Relaxed surfaces of TaC4Hf3N4Zr4 (R-3m)

Miller indices refer to the conventional cell with roughly a = 3.2 Å, c = 63.8 Å. A slab's termination, or an adsorbate's site, needn't be the most stable one. Unless it was free, the lattice is the bulk crystal's, which may come from another functional.

A (1 0 -1 16) slab (20 C, 15 Hf, 20 N, 5 Ta and 20 Zr atoms), relaxed in r2SCAN:
80
Lattice="3.2503 0 0 0 26.0007 0 0 0 24.3156" pbc="T T F"
C 0 9.682 7.488
N 0 13.106 7.501
C 0 19.511 7.477
C 0 0.075 7.601
C 0 3.189 7.596
N 0 6.406 7.623
Zr 1.625 8.074 7.64
Zr 1.625 11.334 7.589
N 0 16.166 7.59
Zr 1.625 21.148 7.614
N 0 22.882 7.573
Hf 1.625 4.772 7.714
Hf 1.625 14.618 7.665
Zr 1.625 17.915 7.65
Hf 1.625 24.481 7.681
Ta 1.625 1.652 7.8
N 1.625 8.029 9.808
Zr 0 9.747 9.847
C 1.625 11.345 9.794
N 1.625 14.691 9.759
C 1.625 21.154 9.824
N 1.625 24.456 9.799
Hf 0 0.081 9.925
C 1.625 1.662 9.882
Ta 0 3.241 9.932
C 1.625 4.823 9.882
Hf 0 6.394 9.929
Zr 0 12.95 9.862
Hf 0 16.281 9.865
N 1.625 17.815 9.876
Zr 0 19.513 9.855
Zr 0 22.745 9.9
Hf 1.625 1.707 12.125
C 0 6.451 12.15
N 0 9.665 12.145
Zr 1.625 11.366 12.099
N 0 16.317 12.094
Zr 1.625 21.143 12.141
N 0 0.081 12.171
C 0 3.295 12.166
Ta 1.625 4.873 12.158
Hf 1.625 8.039 12.19
C 0 12.985 12.152
Zr 1.625 14.604 12.174
Hf 1.625 17.873 12.158
N 0 19.43 12.221
C 0 22.761 12.164
Zr 1.625 24.38 12.217
Hf 0 3.352 14.387
C 1.625 4.922 14.433
Ta 0 6.505 14.383
C 1.625 8.083 14.433
Hf 0 9.665 14.391
Zr 0 13.001 14.416
N 1.625 17.931 14.439
Zr 0 -0.001 14.468
N 1.625 1.717 14.508
N 1.625 11.29 14.517
C 1.625 14.592 14.492
Zr 0 16.233 14.46
Hf 0 19.465 14.45
Zr 0 22.796 14.453
C 1.625 24.401 14.522
N 1.625 21.056 14.557
Ta 1.625 8.094 16.515
Hf 1.625 4.974 16.602
Hf 1.625 11.265 16.635
Zr 1.625 1.671 16.675
N 0 3.34 16.692
C 0 6.557 16.72
C 0 9.671 16.715
N 0 12.864 16.742
Zr 1.625 14.599 16.702
Zr 1.625 17.832 16.665
N 0 19.581 16.725
Hf 1.625 21.128 16.651
Zr 1.625 24.412 16.726
C 0 0.064 16.828
C 0 16.235 16.838
N 0 22.64 16.815
